Relaxed crystal structures

Sc4GaTe3 (P2/c), relaxed in r2SCAN:
{"group": "P2/c", "cell": {"a": 7.154, "b": 8.25, "c": 7.089, "beta": 109.28}, "sites": [["Sc", "4g", 0.224, 0.1134, 0.0022], ["Sc", "4g", 0.231, 0.3491, 0.4777], ["Ga", "2e", 0, 0.1197, 0.25], ["Te", "2e", 0, 0.6211, 0.25], ["Te", "2f", 0.5, 0.38, 0.25], ["Te", "2f", 0.5, 0.8759, 0.25]]}

K22Ga6Te7 (Fm-3m), relaxed in r2SCAN:
{"group": "Fm-3m", "cell": {"a": 17.802}, "sites": [["Ga", "24e", 0.1039, 0, 0], ["K", "32f", 0.1318, 0.1318, 0.1318], ["K", "32f", 0.3417, 0.3417, 0.3417], ["K", "24e", 0.2939, 0, 0], ["Te", "24d", 0, 0.25, 0.25], ["Te", "4b", 0.5, 0.5, 0.5]]}

K31Ga11Te12 (P3), relaxed in r2SCAN:
{"group": "P3", "cell": {"a": 9.889, "c": 27.046}, "sites": [["Ga", "1a", 0, 0, 0.0858], ["Ga", "1a", 0, 0, 0.9238], ["Ga", "3d", 0.1779, 0.9813, 0.0014], ["Ga", "3d", 0.265, 0.241, 0.0514], ["Ga", "3d", 0.2702, 0.2463, 0.9514], ["K", "1c", "2/3", "1/3", -0.0003], ["K", "3d", 0.3707, 0.9724, 0.0976], ["K", "3d", 0.3462, 0.9747, 0.8959], ["K", "3d", 0.705, 0.0081, 0.1829], ["Te", "3d", 0.3472, -0.0042, 0.2287], ["K", "1a", 0, 0, 0.2723], ["K", "1b", "1/3", "2/3", 0.2742], ["K", "1c", "2/3", "1/3", 0.2727], ["K", "3d", 0.3363, -0.0006, 0.3594], ["Te", "1a", 0, 0, 0.4035], ["Te", "1b", "1/3", "2/3", 0.4068], ["Te", "1c", "2/3", "1/3", 0.4059], ["K", "3d", 0.6678, 0.0003, 0.4496], ["K", "1a", 0, 0, 0.5355], ["K", "1b", "1/3", "2/3", 0.5366], ["K", "1c", "2/3", "1/3", 0.5363], ["Te", "3d", 0.6685, 0.0002, 0.5821], ["K", "3d", 0.3357, -0.0004, 0.6261], ["K", "3d", 0.6752, 0.0036, 0.7128], ["Te", "3d", 0.3397, 0.0007, 0.7587], ["K", "1a", 0, 0, 0.8031], ["K", "1b", "1/3", "2/3", 0.7889], ["K", "1c", "2/3", "1/3", 0.8017]]}

Cs27Ga11Te10 (P3), relaxed in r2SCAN:
{"group": "P3", "cell": {"a": 16.136, "c": 10.198}, "sites": [["Ga", "1a", 0, 0, 0.222], ["Ga", "1a", 0, 0, 0.7806], ["Ga", "3d", 0.8781, 0.9734, 0.0032], ["Ga", "3d", 0.1722, 0.0377, 0.1334], ["Ga", "3d", 0.1696, 0.0365, 0.8679], ["Cs", "3d", 0.7158, 0.9699, 0.2682], ["Cs", "3d", 0.7315, 0.9344, 0.7146], ["Cs", "3d", 0.2125, 0.0448, 0.4945], ["Cs", "3d", 0.256, 0.8662, 0.0435], ["Cs", "3d", 0.7405, 0.1404, 0.9566], ["Cs", "3d", 0.4784, 0.0696, 0.2584], ["Cs", "3d", 0.5023, 0.1281, 0.7448], ["Cs", "1b", "1/3", "2/3", 0.2545], ["Cs", "1b", "1/3", "2/3", 0.8309], ["Cs", "3d", 0.4928, 0.8909, 0.5865], ["Cs", "1c", "2/3", "1/3", 0.394], ["Te", "3d", 0.2694, 0.8464, 0.4417], ["Te", "3d", 0.7033, 0.1398, 0.5312], ["Te", "3d", 0.508, 0.9106, 0.9744], ["Te", "1c", "2/3", "1/3", 0.0143]]}

Cs27Ga11Te10 (P3), relaxed in r2SCAN:
{"group": "P3", "cell": {"a": 16.253, "c": 10.534}, "sites": [["Ga", "1a", 0, 0, 0.189], ["Ga", "1a", 0, 0, 0.8049], ["Ga", "3d", 0.8737, 0.9763, 0.0001], ["Ga", "3d", 0.1686, 0.0314, 0.1328], ["Ga", "3d", 0.1683, 0.0311, 0.8715], ["Cs", "1a", 0, 0, 0.4947], ["Cs", "3d", 0.715, 0.9646, 0.2689], ["Cs", "3d", 0.7244, 0.9395, 0.7235], ["Cs", "3d", 0.2679, 0.0569, 0.499], ["Cs", "3d", 0.2615, 0.8592, 0.0381], ["Cs", "3d", 0.7548, 0.1511, 0.9824], ["Cs", "3d", 0.4931, 0.0512, 0.2649], ["Cs", "3d", 0.5197, 0.1311, 0.7722], ["Cs", "1b", "1/3", "2/3", 0.2294], ["Cs", "3d", 0.47, 0.8628, 0.616], ["Cs", "1c", "2/3", "1/3", 0.3996], ["Te", "3d", 0.27, 0.8384, 0.4261], ["Te", "3d", 0.6856, 0.1256, 0.533], ["Te", "3d", 0.5227, 0.9247, 0.9781], ["Te", "1c", "2/3", "1/3", 0.0261]]}

LaGaTe2 (R-3m), relaxed in r2SCAN:
{"group": "R-3m", "cell": {"a": 4.59, "c": 22.86}, "sites": [["La", "3a", 0, 0, 0], ["Ga", "3b", 0, 0, 0.5], ["Te", "6c", 0, 0, 0.2518]]}

LaGaTe2 (P21/m), relaxed in r2SCAN:
{"group": "P2_1/m", "cell": {"a": 6.327, "b": 4.542, "c": 8.887, "beta": 110.31}, "sites": [["La", "2e", 0.1355, 0.25, 0.2917], ["Ga", "2e", 0.2684, 0.25, 0.8119], ["Te", "2e", 0.7054, 0.25, 0.4217], ["Te", "2e", 0.725, 0.25, 0.9298]]}

Sr7Ga2Te8 (R-3m), relaxed in r2SCAN:
{"group": "R-3m", "cell": {"a": 9.547, "c": 23.56}, "sites": [["Sr", "3b", 0, 0, 0.5], ["Sr", "9e", 0.5, 0, 0], ["Sr", "9d", 0.5, 0, 0.5], ["Ga", "6c", 0, 0, 0.0535], ["Te", "6c", 0, 0, 0.2496], ["Te", "18h", 0.495, 0.505, 0.2487]]}

Sr3GaTe4 (R-3m), relaxed in r2SCAN:
{"group": "R-3m", "cell": {"a": 9.275, "c": 24.222}, "sites": [["Sr", "9e", 0.5, 0, 0], ["Sr", "9d", 0.5, 0, 0.5], ["Ga", "6c", 0, 0, 0.0489], ["Te", "6c", 0, 0, 0.2513], ["Te", "18h", 0.507, 0.493, 0.2498]]}
